Relaxed surfaces of Sn17S24Te7Cl20 (P1)

Miller indices refer to the conventional cell with roughly a = 6.4 Å, b = 6.3 Å, c = 55.1 Å, alpha = 92.8°, beta = 92.5°, gamma = 120.1°. A slab's termination, or an adsorbate's site, needn't be the most stable one. Unless it was free, the lattice is the bulk crystal's, which may come from another functional.

A (001) slab (20 Cl, 24 S, 17 Sn and 7 Te atoms), relaxed in r2SCAN+rVV10 with the first 57 atoms held:
68
Lattice="6.3191 0 0 3.133 5.5033 0 0 0 68.9598" pbc="T T F"
Sn 4.165 0.274 12.502
Cl 1.983 0.279 13.214
Cl 5.251 2.148 13.262
Cl 8.369 3.901 13.272
Cl 6.253 0.346 16.34
Cl 3.025 2.095 16.329
Cl 6.285 3.932 16.335
Sn 4.121 3.958 17.107
Cl 4.142 0.296 19.299
Cl 4.117 3.951 19.405
Sn 4.147 0.29 21.597
Cl 6.31 0.309 22.372
Cl 3.048 2.151 22.379
Cl 6.226 3.903 22.372
S 2.053 0.279 25.499
S 5.202 2.113 25.499
S 8.354 3.949 25.5
Sn 4.159 0.279 26.969
Sn 7.31 2.113 26.962
Sn 4.141 3.948 26.963
S 6.268 0.279 28.43
S 3.096 2.114 28.43
S 6.247 3.946 28.43
S 2.06 0.273 31.479
S 5.204 2.106 31.477
S 8.349 3.948 31.466
Sn 4.166 0.269 32.947
Sn 7.31 2.107 32.935
Sn 4.137 3.945 32.934
S 6.267 0.263 34.417
S 3.09 2.12 34.401
S 6.254 3.932 34.412
Te 2.455 0.097 37.589
Te 4.623 1.969 37.651
Te 6.708 0.959 39.226
Te 3.676 2.614 41.084
Te 5.872 4.464 41.123
Te 2.62 2.538 43.574
Te 6.874 4.465 43.633
S 1.984 0.581 46.766
S 5.137 2.409 46.763
S 8.287 4.259 46.78
Sn 4.093 0.588 48.247
Sn 7.235 2.409 48.24
Sn 4.083 4.247 48.237
S 6.204 0.575 49.71
S 3.027 2.419 49.703
S 6.18 4.248 49.705
S 1.991 0.572 52.745
S 5.14 2.413 52.744
S 8.286 4.245 52.745
Sn 4.097 0.579 54.211
Sn 7.248 2.406 54.208
Sn 4.073 4.244 54.211
S 6.202 0.576 55.674
S 3.032 2.41 55.674
S 6.185 4.243 55.674
Cl 2.037 0.28 7.178
Cl 5.207 2.048 7.158
Cl 8.28 3.883 7.209
Sn 4.125 3.901 7.974
Cl 4.192 0.258 10.202
Cl 4.157 3.898 10.271
Cl 4.119 0.633 58.805
Cl 7.265 2.372 58.8
Cl 4.006 4.25 58.81
Sn 6.178 4.25 59.554
Cl 6.185 4.245 61.85

A (001) slab (20 Cl, 24 S, 17 Sn and 7 Te atoms), relaxed in r2SCAN+rVV10 with the first 57 atoms held:
68
Lattice="6.3191 0 0 3.133 5.5033 0 0 0 68.9684" pbc="T T F"
Cl 6.253 0.346 13.286
Cl 3.025 2.095 13.275
Cl 6.285 3.932 13.28
Sn 4.121 3.958 14.052
Cl 4.142 0.296 16.245
Cl 4.117 3.951 16.351
Sn 4.147 0.29 18.543
Cl 6.31 0.309 19.318
Cl 3.048 2.151 19.325
Cl 6.226 3.903 19.318
S 2.053 0.279 22.445
S 5.202 2.113 22.445
S 8.354 3.949 22.445
Sn 4.159 0.279 23.914
Sn 7.31 2.113 23.907
Sn 4.141 3.948 23.908
S 6.268 0.279 25.375
S 3.096 2.114 25.376
S 6.247 3.946 25.375
S 2.06 0.273 28.424
S 5.204 2.106 28.423
S 8.349 3.948 28.411
Sn 4.166 0.269 29.892
Sn 7.31 2.107 29.88
Sn 4.137 3.945 29.879
S 3.09 2.12 31.346
S 6.267 0.263 31.362
S 6.254 3.932 31.357
Te 2.455 0.097 34.534
Te 4.623 1.969 34.597
Te 6.708 0.959 36.172
Te 3.676 2.614 38.03
Te 5.872 4.464 38.068
Te 2.62 2.538 40.519
Te 6.874 4.465 40.579
S 1.984 0.581 43.711
S 5.137 2.409 43.709
S 8.287 4.259 43.726
Sn 4.093 0.588 45.193
Sn 7.235 2.409 45.185
Sn 4.083 4.247 45.183
S 3.027 2.419 46.648
S 6.204 0.575 46.655
S 6.18 4.248 46.65
S 1.991 0.572 49.69
S 5.14 2.413 49.69
S 8.286 4.245 49.69
Sn 4.097 0.579 51.156
Sn 7.248 2.406 51.154
Sn 4.073 4.244 51.156
S 6.202 0.576 52.619
S 3.032 2.41 52.619
S 6.185 4.243 52.62
Cl 4.107 0.643 55.714
Cl 4.004 4.256 55.702
Cl 7.26 2.365 55.751
Sn 6.17 4.257 56.457
Cl 4.166 0.278 7.118
Sn 4.157 0.28 9.413
Cl 1.988 0.289 10.166
Cl 5.238 2.157 10.175
Cl 8.366 3.902 10.176
Cl 6.17 0.596 58.696
Cl 6.148 4.264 58.757
Sn 6.16 0.58 60.992
Cl 4.005 0.59 61.783
Cl 7.239 2.44 61.797
Cl 4.04 4.206 61.774
